Relaxed structures from a DFT study of a free-standing (100) film of 6 cation layers cut from polar orthorhombic (Pca21) Hf0.5Zr0.5O2; polar axis c, Hf and Zr in alternate planes, 1×2 cell, bare, doped with 1 La for Hf and 1 interstitial H per 51 Å² cell

They can include metastable forms, forms that only their symmetry keeps from distorting, and reference structures, such as a clean host or a free molecule. Many lattices were held, and may come from another functional. Learned potentials proposed many of the starting structures, and made any amorphous part.

A film (1 H, 11 Hf, 1 La, 48 O and 12 Zr atoms), relaxed in r2SCAN+rVV10:
73
Lattice="5.0387 0 0 0 10.1229 0 0 0 30.5" pbc="T T F"
O 2.476 2.322 7.01
O 2.485 7.394 7.008
O 5.024 5.042 7.155
O 5.02 10.098 7.17
Zr 1.276 3.636 7.901
Zr 1.281 8.696 7.908
Hf 3.721 1.155 8.124
Hf 3.728 6.218 8.116
O 4.826 2.695 8.785
O 4.835 7.753 8.798
O 2.411 4.893 9.033
O 2.404 9.954 9.053
O 2.42 2.352 9.614
O 2.425 7.416 9.609
O 4.8 0.247 9.894
O 4.808 5.301 9.874
Zr 3.731 3.635 10.529
Zr 3.73 8.696 10.538
Hf 1.327 1.107 10.829
Hf 1.326 6.169 10.814
O 0.305 2.812 11.419
O 0.303 7.872 11.432
O 2.669 4.902 11.799
O 2.67 9.961 11.827
O 2.676 2.354 12.201
O 2.682 7.421 12.19
O 0.285 5.366 12.538
O 0.285 0.308 12.567
Zr 1.323 3.617 13.171
Zr 1.331 8.679 13.179
Hf 3.69 1.079 13.487
Hf 3.705 6.147 13.465
O 4.719 2.817 14.048
O 4.734 7.883 14.078
O 2.369 4.888 14.462
O 2.351 9.947 14.518
O 2.347 2.332 14.829
O 2.361 7.408 14.805
O 4.743 0.302 15.209
O 4.765 5.345 15.161
Zr 3.726 3.601 15.802
Zr 3.724 8.671 15.829
Hf 1.33 1.053 16.144
Hf 1.341 6.128 16.088
O 0.313 2.777 16.711
O 0.282 7.816 16.757
O 2.683 4.884 17.057
O 2.668 9.941 17.166
O 2.701 7.411 17.432
O 2.706 2.332 17.485
O 0.215 0.199 17.839
O 0.274 5.262 17.762
Zr 1.347 3.617 18.422
Zr 1.361 8.671 18.509
Hf 3.766 6.18 18.686
Hf 3.655 1.016 18.8
O 4.957 2.55 19.464
O 0.03 7.557 19.52
O 2.423 4.941 19.596
O 2.201 10.061 19.791
O 2.577 7.436 20.059
O 2.457 2.473 20.153
O 4.827 5.151 20.394
O 4.637 0.17 20.513
Zr 0.983 1.429 21.101
Hf 1.28 6.268 21.081
Zr 3.61 3.828 21.204
La 3.653 8.679 21.672
O 4.918 2.667 22.198
O 2.47 5.096 22.215
O 0.582 7.639 22.276
O 2.152 0.492 22.585
H 2.127 0.809 23.492

A film (1 H, 11 Hf, 1 La, 48 O and 12 Zr atoms), relaxed in r2SCAN+rVV10:
73
Lattice="5.0387 0 0 0 10.1229 0 0 0 29.7" pbc="T T F"
O 2.488 2.378 6.982
O 2.485 7.434 6.979
O 5.03 0.029 7.136
O 5.029 5.088 7.141
Zr 1.288 3.683 7.882
Zr 1.287 8.744 7.877
Hf 3.732 1.205 8.093
Hf 3.729 6.267 8.094
O 4.836 2.745 8.765
O 4.832 7.809 8.758
O 2.412 4.944 9.024
O 2.413 10.005 9.015
O 2.428 2.404 9.583
O 2.425 7.466 9.579
O 4.807 0.297 9.859
O 4.807 5.361 9.866
Zr 3.739 3.683 10.508
Zr 3.738 8.744 10.504
Hf 1.334 1.157 10.793
Hf 1.34 6.216 10.795
O 0.318 2.869 11.395
O 0.319 7.926 11.387
O 2.683 4.948 11.794
O 2.676 10.01 11.784
O 2.689 2.405 12.164
O 2.692 7.464 12.159
O 0.294 0.363 12.526
O 0.303 5.427 12.538
Zr 1.338 3.664 13.148
Zr 1.335 8.727 13.139
Hf 3.702 1.131 13.449
Hf 3.708 6.196 13.451
O 4.726 2.883 14.025
O 4.718 7.951 14.015
O 2.367 4.937 14.472
O 2.36 9.998 14.458
O 2.359 2.388 14.786
O 2.352 7.45 14.771
O 4.747 0.368 15.168
O 4.754 5.423 15.186
Zr 3.73 3.655 15.785
Zr 3.716 8.719 15.773
Hf 1.33 1.129 16.097
Hf 1.368 6.166 16.087
O 0.332 2.883 16.69
O 0.328 7.907 16.656
O 2.71 4.933 17.102
O 2.678 9.995 17.069
O 2.704 2.402 17.447
O 2.728 7.431 17.405
O 0.261 0.284 17.781
O 0.331 5.427 17.857
Zr 1.314 8.654 18.397
Zr 1.395 3.721 18.466
Hf 3.7 1.094 18.675
Hf 3.732 6.21 18.78
O 4.943 2.665 19.385
O 4.763 7.897 19.423
O 2.274 10.048 19.592
O 2.536 4.867 19.718
O 2.321 7.486 20.043
O 2.52 2.351 20.159
O 4.648 0.278 20.481
O 4.872 5.244 20.493
Zr 3.901 3.611 21.052
Zr 3.538 8.818 21.086
Hf 1.24 1.13 21.155
La 1.249 6.382 21.76
O 0.26 2.616 22.121
O 2.157 9.862 22.198
O 4.321 7.5 22.278
O 2.512 4.309 22.494
H 1.801 3.678 22.721

A film (1 H, 11 Hf, 1 La, 48 O and 12 Zr atoms), relaxed in r2SCAN+rVV10:
73
Lattice="5.0387 0 0 0 10.1229 0 0 0 30.4" pbc="T T F"
O 2.482 2.382 6.982
O 2.48 7.437 6.977
O 5.026 0.034 7.136
O 5.024 5.092 7.141
Zr 1.281 3.687 7.881
Zr 1.281 8.748 7.874
Hf 3.726 1.209 8.093
Hf 3.723 6.27 8.094
O 4.83 2.75 8.765
O 4.826 7.813 8.755
O 2.406 4.947 9.024
O 2.407 10.007 9.013
O 2.422 2.407 9.584
O 2.42 7.468 9.577
O 4.801 0.302 9.859
O 4.801 5.366 9.866
Zr 3.733 3.687 10.506
Zr 3.732 8.747 10.501
Hf 1.327 1.16 10.795
Hf 1.336 6.219 10.795
O 0.311 2.872 11.397
O 0.314 7.93 11.384
O 2.68 4.951 11.796
O 2.672 10.013 11.782
O 2.681 2.408 12.167
O 2.688 7.467 12.155
O 0.289 0.366 12.526
O 0.301 5.431 12.537
Zr 1.331 3.668 13.15
Zr 1.332 8.73 13.137
Hf 3.697 1.134 13.449
Hf 3.704 6.198 13.448
O 4.722 2.883 14.029
O 4.716 7.952 14.012
O 2.362 4.939 14.475
O 2.355 10.001 14.456
O 2.356 2.391 14.794
O 2.352 7.453 14.765
O 4.744 0.369 15.163
O 4.749 5.421 15.178
Zr 3.725 3.656 15.79
Zr 3.715 8.721 15.772
Hf 1.322 1.129 16.099
Hf 1.367 6.165 16.075
O 0.325 7.899 16.646
O 0.317 2.875 16.7
O 2.706 4.933 17.114
O 2.67 9.995 17.064
O 2.725 7.429 17.4
O 2.687 2.405 17.467
O 0.245 0.258 17.765
O 0.323 5.419 17.82
Zr 1.304 8.643 18.392
Zr 1.369 3.735 18.477
Hf 3.69 1.075 18.669
Hf 3.725 6.191 18.769
O 4.969 2.606 19.387
O 4.773 7.85 19.421
O 2.272 10.028 19.586
O 2.545 4.851 19.747
O 2.326 7.467 20.034
O 2.528 2.329 20.18
O 4.935 5.164 20.389
O 4.662 0.225 20.453
Zr 3.922 3.574 21.033
Zr 3.534 8.8 21.082
Hf 1.229 1.115 21.155
La 1.223 6.34 21.71
O 0.182 2.536 22.129
O 2.166 9.855 22.195
O 4.352 7.494 22.268
O 2.749 4.476 22.562
H 2.683 4.053 23.423

A film (1 H, 11 Hf, 1 La, 48 O and 12 Zr atoms), relaxed in r2SCAN+rVV10:
73
Lattice="5.0387 0 0 0 10.1229 0 0 0 29.7" pbc="T T F"
O 4.846 0.952 6.996
O 4.846 6.018 6.987
O 2.326 3.274 7.211
O 2.329 8.341 7.207
Zr 1.092 4.775 7.865
Zr 1.093 9.835 7.874
Hf 3.644 7.168 8.146
Hf 3.642 2.104 8.151
O 4.884 3.557 8.733
O 4.887 8.615 8.743
O 2.526 0.579 9.067
O 2.527 5.641 9.056
O 0.027 0.933 9.625
O 0.028 5.997 9.614
O 2.73 2.955 9.966
O 2.723 8.022 9.958
Zr 3.959 4.51 10.518
Zr 3.957 9.57 10.527
Hf 1.45 1.721 10.889
Hf 1.448 6.786 10.881
O 0.224 3.264 11.396
O 0.213 8.318 11.41
O 2.517 5.255 11.838
O 2.518 0.19 11.853
O 5.018 5.67 12.243
O 5.018 0.604 12.257
O 2.309 2.572 12.675
O 2.318 7.643 12.658
Zr 1.06 4.13 13.189
Zr 1.057 9.184 13.201
Hf 3.572 1.306 13.589
Hf 3.579 6.38 13.575
O 4.802 2.866 14.064
O 4.814 7.923 14.096
O 2.513 4.852 14.538
O 2.499 9.907 14.565
O 0 0.206 14.916
O 0.018 5.281 14.904
O 2.705 7.245 15.332
O 2.719 2.166 15.367
Zr 3.971 3.727 15.852
Zr 3.965 8.776 15.889
Hf 1.449 0.894 16.264
Hf 1.47 5.969 16.261
O 0.205 2.441 16.754
O 0.201 7.498 16.804
O 2.554 4.461 17.192
O 2.509 9.508 17.24
O 0.022 4.842 17.576
O 4.993 9.939 17.592
O 2.405 6.885 17.987
O 2.27 1.74 18.074
Zr 1 3.241 18.556
Zr 1.083 8.407 18.564
Hf 3.628 5.596 18.862
Hf 3.572 0.485 19.001
O 4.718 2.09 19.527
O 0.059 6.93 19.536
O 2.398 4.179 19.762
O 2.544 9.06 19.893
O 0.013 9.501 20.206
O 4.89 4.471 20.358
O 2.846 6.476 20.676
O 2.616 1.439 20.803
Zr 3.609 3.072 21.241
Zr 3.999 8.015 21.227
Hf 1.288 5.509 21.331
La 1.356 0.065 22.035
O 0.457 7.07 22.242
O 2.252 4.112 22.385
O 0.063 2.299 22.503
O 3.324 9.24 22.597
H 0.788 2.925 22.713

A film (1 H, 11 Hf, 1 La, 48 O and 12 Zr atoms), relaxed in r2SCAN+rVV10:
73
Lattice="5.0387 0 0 0 10.1229 0 0 0 29.9" pbc="T T F"
O 2.462 2.402 6.989
O 2.462 7.461 6.99
O 5.006 0.055 7.146
O 5.005 5.114 7.151
Zr 1.262 3.707 7.89
Zr 1.263 8.77 7.885
Hf 3.707 1.231 8.102
Hf 3.706 6.292 8.104
O 4.807 2.773 8.775
O 4.81 7.834 8.768
O 2.386 4.97 9.028
O 2.387 10.031 9.022
O 2.394 2.433 9.588
O 2.402 7.491 9.591
O 4.781 0.325 9.867
O 4.78 5.388 9.874
Zr 3.703 3.713 10.514
Zr 3.713 8.772 10.511
Hf 1.307 1.185 10.8
Hf 1.307 6.248 10.806
O 0.277 2.889 11.409
O 0.297 7.962 11.395
O 2.644 4.974 11.8
O 2.649 10.039 11.784
O 2.655 2.432 12.166
O 2.67 7.493 12.178
O 0.266 0.394 12.539
O 0.262 5.45 12.539
Zr 1.29 3.689 13.149
Zr 1.319 8.766 13.146
Hf 3.681 1.174 13.458
Hf 3.681 6.219 13.465
O 4.732 7.949 14.027
O 4.668 2.93 14.05
O 2.312 4.982 14.47
O 2.349 10.037 14.457
O 2.277 2.429 14.766
O 2.355 7.491 14.796
O 4.733 0.392 15.188
O 4.715 5.447 15.211
Zr 3.616 3.689 15.79
Zr 3.724 8.749 15.785
Hf 1.338 1.128 16.121
Hf 1.315 6.255 16.076
O 0.321 7.967 16.687
O 0.096 2.805 16.792
O 2.697 9.965 17.048
O 2.648 5.024 17.11
O 2.493 2.518 17.369
O 2.697 7.462 17.508
O 0.254 5.505 17.845
O 0.487 0.304 17.856
Zr 1.217 3.797 18.364
Zr 1.346 8.726 18.463
La 3.75 1.207 18.834
Hf 3.669 6.209 18.816
O 4.789 7.918 19.426
O 4.965 3.023 19.659
O 2.436 4.793 19.747
O 2.26 9.864 19.975
O 2.481 7.325 20.298
O 4.749 5.417 20.578
O 2.588 2.268 20.808
O 4.793 0.199 20.926
Zr 3.75 3.772 21.3
Zr 3.812 8.651 21.337
Hf 1.311 6.169 21.403
Hf 1.489 0.812 21.572
O 0.158 7.547 22.264
O 0.228 2.602 22.425
O 2.423 4.872 22.416
O 2.555 9.659 22.582
H 0.827 3.192 22.911

A film (1 H, 11 Hf, 1 La, 48 O and 12 Zr atoms), relaxed in r2SCAN+rVV10:
73
Lattice="5.0387 0 0 0 10.1229 0 0 0 29.6" pbc="T T F"
O 2.529 2.293 6.987
O 2.529 7.35 6.994
O 0.032 10.066 7.142
O 0.032 5.002 7.153
Zr 1.329 3.596 7.891
Zr 1.328 8.66 7.885
Hf 3.773 1.12 8.098
Hf 3.773 6.181 8.108
O 4.873 2.661 8.779
O 4.879 7.721 8.774
O 2.453 4.859 9.028
O 2.456 9.921 9.015
O 2.456 2.324 9.586
O 2.471 7.379 9.601
O 4.849 0.21 9.861
O 4.848 5.273 9.878
Zr 3.764 3.604 10.517
Zr 3.781 8.665 10.515
Hf 1.366 1.078 10.799
Hf 1.368 6.141 10.812
O 0.329 2.771 11.423
O 0.359 7.85 11.407
O 2.702 4.869 11.801
O 2.706 9.93 11.774
O 2.717 2.33 12.162
O 2.737 7.385 12.196
O 0.321 0.274 12.533
O 0.317 5.34 12.547
Zr 1.352 3.592 13.157
Zr 1.387 8.653 13.154
Hf 3.748 1.078 13.448
Hf 3.737 6.105 13.485
O 4.798 7.831 14.048
O 4.759 2.804 14.091
O 2.41 9.936 14.429
O 2.389 4.869 14.482
O 2.345 2.344 14.742
O 2.416 7.367 14.833
O 4.79 0.243 15.167
O 4.805 5.351 15.231
Zr 3.659 3.642 15.83
Zr 3.823 8.594 15.771
Hf 1.374 1.065 16.025
Hf 1.365 6.152 16.196
O 0.019 2.534 16.847
O 0.427 7.941 16.765
O 2.793 9.96 16.966
O 2.717 4.938 17.155
O 2.55 2.35 17.277
O 2.818 7.478 17.54
O 0.537 0.287 17.9
O 0.269 5.443 17.867
Hf 3.849 1.155 18.219
Zr 1.583 8.787 18.564
La 1.318 3.629 18.842
Zr 3.857 6.309 18.89
O 2.853 0.041 19.54
O 4.12 2.717 19.616
O 0.085 7.821 19.568
O 2.493 5.254 19.95
O 2.572 7.788 20.327
H 4.236 2.1 20.373
O 4.921 5.291 20.666
O 0.115 0.527 20.837
O 2.004 2.848 21.137
Hf 1.203 6.645 21.335
Zr 3.776 9.206 21.297
Zr 3.472 4.204 21.655
Hf 1.1 1.509 22.16
O 0.004 7.95 22.238
O 2.569 0.133 22.486
O 4.634 2.826 22.613
O 2.36 5.562 22.564

A film (1 H, 11 Hf, 1 La, 48 O and 12 Zr atoms), relaxed in r2SCAN+rVV10:
73
Lattice="5.0387 0 0 0 10.1229 0 0 0 29.8" pbc="T T F"
O 2.456 2.358 6.987
O 2.456 7.417 6.991
O 4.999 0.011 7.143
O 4.998 5.071 7.15
Zr 1.256 3.664 7.887
Zr 1.255 8.728 7.884
Hf 3.7 1.187 8.101
Hf 3.699 6.248 8.106
O 4.801 2.729 8.773
O 4.804 7.791 8.769
O 2.381 4.923 9.029
O 2.382 9.986 9.022
O 2.389 2.387 9.587
O 2.398 7.443 9.597
O 4.776 0.279 9.867
O 4.775 5.342 9.876
Zr 3.698 3.667 10.515
Zr 3.708 8.727 10.514
Hf 1.302 1.139 10.802
Hf 1.302 6.202 10.812
O 0.273 2.842 11.411
O 0.289 7.915 11.4
O 2.638 4.926 11.803
O 2.642 9.991 11.787
O 2.652 2.385 12.166
O 2.661 7.444 12.19
O 0.259 0.346 12.541
O 0.255 5.403 12.546
Zr 1.288 3.642 13.153
Zr 1.311 8.719 13.152
Hf 3.673 1.126 13.461
Hf 3.677 6.173 13.475
O 4.725 7.903 14.035
O 4.665 2.881 14.055
O 2.31 4.933 14.476
O 2.342 9.988 14.459
O 2.27 2.379 14.762
O 2.35 7.44 14.818
O 4.726 0.341 15.193
O 4.715 5.402 15.222
Zr 3.612 3.645 15.788
Zr 3.72 8.699 15.797
Hf 1.334 1.074 16.118
Hf 1.31 6.21 16.103
O 0.309 7.917 16.708
O 0.083 2.753 16.808
O 2.692 9.914 17.047
O 2.642 4.97 17.121
O 2.487 2.473 17.344
O 2.677 7.404 17.556
O 0.495 0.263 17.868
O 0.234 5.44 17.864
Zr 1.227 3.744 18.361
Zr 1.331 8.686 18.498
La 3.744 1.189 18.809
Hf 3.678 6.164 18.858
O 4.778 7.849 19.45
O 5.014 2.966 19.69
O 2.36 4.818 19.762
O 2.323 9.805 19.965
O 2.482 7.283 20.346
O 4.726 5.359 20.7
O 4.845 0.107 20.824
O 2.597 2.25 20.75
Zr 3.669 8.732 21.257
Zr 3.914 3.58 21.447
Hf 1.439 5.924 21.354
Hf 1.374 0.977 21.623
O 0.294 7.565 22.292
O 0.162 2.411 22.417
O 2.55 4.791 22.457
O 2.435 9.676 22.566
H 0.85 8.17 22.813

A film (1 H, 11 Hf, 1 La, 48 O and 12 Zr atoms), relaxed in r2SCAN+rVV10:
73
Lattice="5.0387 0 0 0 10.1229 0 0 0 29.6" pbc="T T F"
O 2.456 2.277 6.982
O 2.463 7.346 6.997
O 5 10.055 7.148
O 5.003 4.998 7.151
Zr 1.259 3.585 7.886
Zr 1.258 8.652 7.89
Hf 3.699 1.111 8.1
Hf 3.705 6.172 8.109
O 4.798 2.655 8.77
O 4.812 7.712 8.782
O 2.387 4.846 9.021
O 2.384 9.91 9.028
O 2.384 2.313 9.579
O 2.404 7.368 9.605
O 4.777 0.206 9.871
O 4.779 5.266 9.878
Zr 3.694 3.592 10.513
Zr 3.712 8.654 10.52
Hf 1.306 1.065 10.802
Hf 1.298 6.132 10.815
O 0.271 2.767 11.409
O 0.295 7.848 11.415
O 2.633 4.856 11.796
O 2.648 9.919 11.793
O 2.657 2.316 12.149
O 2.671 7.374 12.2
O 0.269 0.276 12.549
O 0.251 5.338 12.546
Zr 1.285 3.578 13.145
Zr 1.32 8.64 13.163
Hf 3.682 1.068 13.451
Hf 3.68 6.103 13.493
O 4.663 2.82 14.058
O 4.732 7.832 14.062
O 2.32 4.861 14.476
O 2.353 9.916 14.462
O 2.253 2.319 14.716
O 2.351 7.366 14.836
O 4.726 0.249 15.185
O 4.741 5.349 15.232
Zr 3.583 3.628 15.793
Zr 3.738 8.607 15.796
Hf 1.352 1.01 16.041
Hf 1.31 6.151 16.194
O 5.006 2.515 16.798
O 0.36 7.97 16.78
O 2.768 9.944 17.046
O 2.683 4.941 17.139
O 2.49 2.35 17.218
O 2.701 7.454 17.552
O 0.244 5.475 17.862
O 0.529 0.327 17.961
Hf 3.865 1.29 18.216
Zr 1.418 8.726 18.592
La 1.216 3.582 18.818
Zr 3.751 6.23 18.846
O 4.088 2.747 19.531
O 4.886 7.85 19.506
O 2.814 0.079 19.604
O 2.454 5.141 19.932
H 2.47 0.768 20.208
O 2.408 7.686 20.334
O 4.917 5.124 20.617
O 0.218 0.138 20.877
O 1.985 2.456 21.008
Zr 3.854 8.878 21.331
Hf 1.291 6.286 21.395
Zr 3.565 3.779 21.469
Hf 1.081 1.234 22.181
O 5.026 7.583 22.256
O 2.403 5.098 22.499
O 2.634 10.035 22.464
O 4.658 2.572 22.618

A film (1 H, 11 Hf, 1 La, 48 O and 12 Zr atoms), relaxed in r2SCAN+rVV10:
73
Lattice="5.0387 0 0 0 10.1229 0 0 0 29.6" pbc="T T F"
O 2.392 7.022 6.988
O 2.639 2.3 7.14
O 0.105 10.044 7.129
O 4.978 4.761 7.369
Zr 1.261 8.462 7.801
Zr 1.342 3.451 8.076
Hf 3.846 0.997 8.168
Hf 3.682 6.033 8.206
O 4.68 7.674 8.669
O 2.572 9.677 8.701
O 5.016 2.45 9.131
O 2.348 4.755 9.279
O 2.199 7.293 9.573
O 2.539 2.185 9.748
O 4.846 0.042 9.908
O 4.706 5.316 10.065
Zr 3.52 8.618 10.426
Zr 3.693 3.589 10.709
H 0.862 8.516 10.842
Hf 1.089 1.274 10.894
Hf 1.35 6.017 10.973
O 0.282 7.886 11.308
O 2.339 9.883 11.424
O 0.354 3.094 11.634
O 2.696 4.811 12.036
O 2.787 7.317 12.117
O 2.632 2.285 12.441
O 0.088 0.603 12.596
O 0.366 5.588 12.8
Zr 1.427 3.711 13.437
La 1.352 8.842 13.415
Hf 3.705 6.26 13.681
Zr 3.818 1.337 13.873
O 4.456 8.053 14.203
O 4.772 3.065 14.344
O 2.378 5.021 14.73
O 2.532 0.077 14.879
O 2.405 2.558 15.158
O 2.359 7.47 15.181
O 4.972 0.337 15.417
O 4.758 5.545 15.459
Zr 3.783 3.828 16.146
Zr 3.745 8.772 16.076
Hf 1.454 1.184 16.443
Hf 1.351 6.239 16.427
O 0.326 2.891 16.983
O 0.322 7.971 16.981
O 2.663 4.985 17.42
O 2.769 10.037 17.444
O 2.698 2.427 17.842
O 2.665 7.477 17.842
O 0.34 0.375 18.118
O 0.227 5.362 18.093
Zr 1.311 3.693 18.774
Zr 1.324 8.78 18.78
Hf 3.751 1.129 19.067
Hf 3.717 6.207 19.079
O 4.841 2.762 19.706
O 4.855 7.813 19.692
O 2.396 4.946 20
O 2.439 9.996 20.017
O 2.473 2.37 20.587
O 2.485 7.43 20.605
O 4.883 0.158 20.75
O 4.846 5.235 20.765
Zr 3.778 3.688 21.529
Zr 3.785 8.758 21.535
Hf 1.343 1.092 21.64
Hf 1.33 6.151 21.635
O 0.075 2.491 22.417
O 0.085 7.564 22.419
O 2.508 4.888 22.601
O 2.533 9.968 22.612

A film (1 H, 11 Hf, 1 La, 48 O and 12 Zr atoms), relaxed in r2SCAN+rVV10:
73
Lattice="5.0387 0 0 0 10.1229 0 0 0 29.7" pbc="T T F"
O 2.49 7.041 7.003
O 2.675 2.188 7.178
O 0.167 9.997 7.224
O 0.015 4.718 7.337
Zr 1.344 8.425 7.878
Zr 1.369 3.377 8.057
Hf 3.883 0.936 8.245
Hf 3.75 5.983 8.187
O 4.774 7.612 8.759
O 2.635 9.606 8.794
O 2.474 4.645 9.125
O 5.035 2.43 9.194
O 2.33 7.169 9.617
O 2.543 2.143 9.831
O 4.852 0.04 9.995
O 4.766 5.275 10.064
Zr 3.678 8.464 10.469
Zr 3.654 3.647 10.71
Hf 1.016 1.347 10.936
Hf 1.255 6.168 11.075
O 0.25 7.845 11.46
O 2.51 9.999 11.499
H 3.291 0.433 11.692
O 0.253 3.07 11.717
O 2.611 4.828 12.013
O 2.744 7.36 12.231
O 4.994 0.592 12.617
O 2.546 2.26 12.554
O 0.296 5.532 12.892
La 1.286 8.873 13.437
Zr 1.395 3.755 13.485
Hf 3.683 6.304 13.758
Zr 3.8 1.4 14.018
O 4.467 8.051 14.343
O 4.78 3.099 14.46
O 2.364 5.056 14.774
O 2.495 0.11 14.946
O 2.307 7.523 15.244
O 2.404 2.602 15.27
O 4.946 0.373 15.499
O 4.726 5.59 15.55
Zr 3.762 3.892 16.249
Zr 3.694 8.808 16.158
Hf 1.425 1.234 16.531
Hf 1.306 6.307 16.504
O 0.285 2.922 17.083
O 0.272 8.017 17.087
O 2.606 5.043 17.493
O 2.738 10.094 17.526
O 2.658 2.483 17.944
O 2.626 7.537 17.918
O 0.307 0.425 18.206
O 0.167 5.396 18.166
Zr 1.267 3.746 18.865
Zr 1.282 8.836 18.873
Hf 3.718 1.184 19.152
Hf 3.677 6.264 19.157
O 4.808 2.809 19.804
O 4.822 7.857 19.784
O 2.358 5.005 20.078
O 2.409 10.053 20.102
O 2.437 2.428 20.682
O 2.445 7.49 20.684
O 4.855 0.204 20.833
O 4.811 5.286 20.844
Zr 3.746 3.742 21.619
Zr 3.75 8.812 21.62
Hf 1.307 1.147 21.728
Hf 1.292 6.208 21.714
O 0.037 2.541 22.511
O 0.047 7.615 22.507
O 2.471 4.948 22.681
O 2.499 10.021 22.697

A film (1 H, 11 Hf, 1 La, 48 O and 12 Zr atoms), relaxed in r2SCAN+rVV10:
73
Lattice="5.0387 0 0 0 10.1229 0 0 0 29.6" pbc="T T F"
O 2.52 2.424 6.984
O 2.5 7.462 6.983
O 0.019 0.074 7.14
O 0.008 5.124 7.145
Zr 1.308 3.721 7.882
Zr 1.302 8.776 7.876
Hf 3.756 1.247 8.095
Hf 3.747 6.302 8.1
O 4.866 2.78 8.789
O 4.839 7.852 8.766
O 2.438 4.972 9.016
O 2.45 10.031 8.986
O 2.449 2.433 9.59
O 2.422 7.502 9.594
O 4.836 0.335 9.873
O 4.828 5.396 9.867
Zr 3.756 3.725 10.514
Zr 3.728 8.802 10.5
Hf 1.333 1.226 10.815
Hf 1.33 6.267 10.812
O 0.347 2.937 11.434
O 0.272 7.947 11.42
O 2.694 5.011 11.776
O 2.659 10.064 11.759
O 2.749 2.463 12.168
O 2.67 7.528 12.182
O 0.287 0.418 12.574
O 0.301 5.477 12.57
Zr 1.417 3.738 13.152
Zr 1.325 8.783 13.153
Hf 3.714 1.192 13.505
Hf 3.742 6.341 13.454
O 4.729 8.045 14.088
O 4.936 2.853 14.152
O 2.346 10.013 14.4
O 2.391 5.093 14.466
O 2.526 2.596 14.735
O 2.367 7.525 14.878
O 4.789 5.574 15.21
O 4.469 0.43 15.339
Zr 3.804 3.87 15.722
Zr 3.7 8.777 15.898
La 1.343 1.231 16.174
Hf 1.413 6.226 16.169
O 0.373 8.076 16.767
O 0.062 3.086 16.982
O 2.625 4.816 17.158
O 2.788 9.842 17.499
O 2.677 7.302 17.577
O 0.302 5.595 17.917
O 2.335 2.266 18.169
O 0.231 0.285 18.271
Zr 1.328 8.517 18.63
H 0.83 0.901 18.732
Zr 1.057 3.767 18.693
Hf 3.67 6.093 18.889
Hf 3.495 0.998 19.174
O 4.696 7.785 19.531
O 4.821 2.524 19.69
O 2.472 4.74 19.852
O 2.144 9.835 20.029
O 2.352 7.261 20.333
O 4.952 4.972 20.448
O 4.643 0.049 20.907
O 2.551 2.064 20.881
Zr 3.678 8.528 21.45
Zr 3.825 3.495 21.473
Hf 1.327 5.941 21.454
Hf 1.244 0.835 21.736
O 5.017 7.254 22.227
O 0.105 2.389 22.459
O 2.581 4.814 22.46
O 2.357 9.567 22.617

A film (1 H, 11 Hf, 1 La, 48 O and 12 Zr atoms), relaxed in r2SCAN+rVV10:
73
Lattice="5.0387 0 0 0 10.1229 0 0 0 29.9" pbc="T T F"
O 2.523 7.439 6.989
O 2.647 2.445 7.144
O 0.063 5.162 7.128
O 0.163 0.196 7.176
Zr 1.346 3.775 7.853
Zr 1.347 8.808 7.854
Hf 3.804 6.349 8.096
Hf 3.901 1.273 8.227
O 4.84 7.944 8.758
O 2.667 9.918 8.815
O 2.622 4.872 8.882
O 0.025 2.813 8.984
O 2.429 7.409 9.677
O 2.641 2.353 9.908
O 4.925 5.523 9.902
O 4.934 0.363 9.982
Zr 3.806 3.938 10.51
Zr 3.7 8.819 10.469
Hf 1.233 1.47 11.011
Hf 1.278 6.45 11.073
O 0.179 8.059 11.532
O 2.491 10.068 11.577
O 0.172 3.114 11.688
O 2.471 4.826 11.776
H 4.018 0.513 12.104
O 2.641 7.382 12.427
O 4.829 0.67 12.657
O 0.169 5.64 12.783
O 2.287 2.227 12.891
Zr 1.282 3.982 13.379
La 1.348 9.039 13.511
Hf 3.713 6.462 13.884
Zr 3.702 1.593 14.242
O 4.531 8.186 14.431
O 4.864 3.197 14.548
O 2.448 5.06 14.735
O 2.517 0.175 15.123
O 5.008 0.451 15.511
O 4.87 5.673 15.525
O 2.427 7.577 15.475
O 2.607 2.601 15.724
Zr 3.845 8.991 16.263
Zr 3.935 4.062 16.358
Hf 1.38 6.333 16.646
Hf 1.447 1.218 16.735
O 0.179 2.789 17.23
O 0.171 7.874 17.227
O 2.499 4.867 17.587
O 2.59 9.888 17.69
O 5.026 5.206 18.115
O 0.088 0.193 18.191
O 2.404 7.286 18.302
O 2.386 2.198 18.413
Zr 1.064 3.651 19.021
Zr 1.095 8.723 19.034
Hf 3.58 6.011 19.333
Hf 3.61 0.918 19.377
O 4.834 7.498 19.949
O 4.843 2.436 19.981
O 2.435 4.589 20.238
O 2.435 9.642 20.298
O 4.955 4.859 20.854
O 4.954 9.915 20.908
O 2.573 7.023 21.03
O 2.609 1.938 21.1
Zr 3.869 3.336 21.805
Zr 3.848 8.394 21.806
Hf 1.369 5.759 21.923
Hf 1.38 0.689 21.971
O 0.143 2.128 22.714
O 0.123 7.169 22.691
O 2.592 4.525 22.868
O 2.588 9.555 22.911
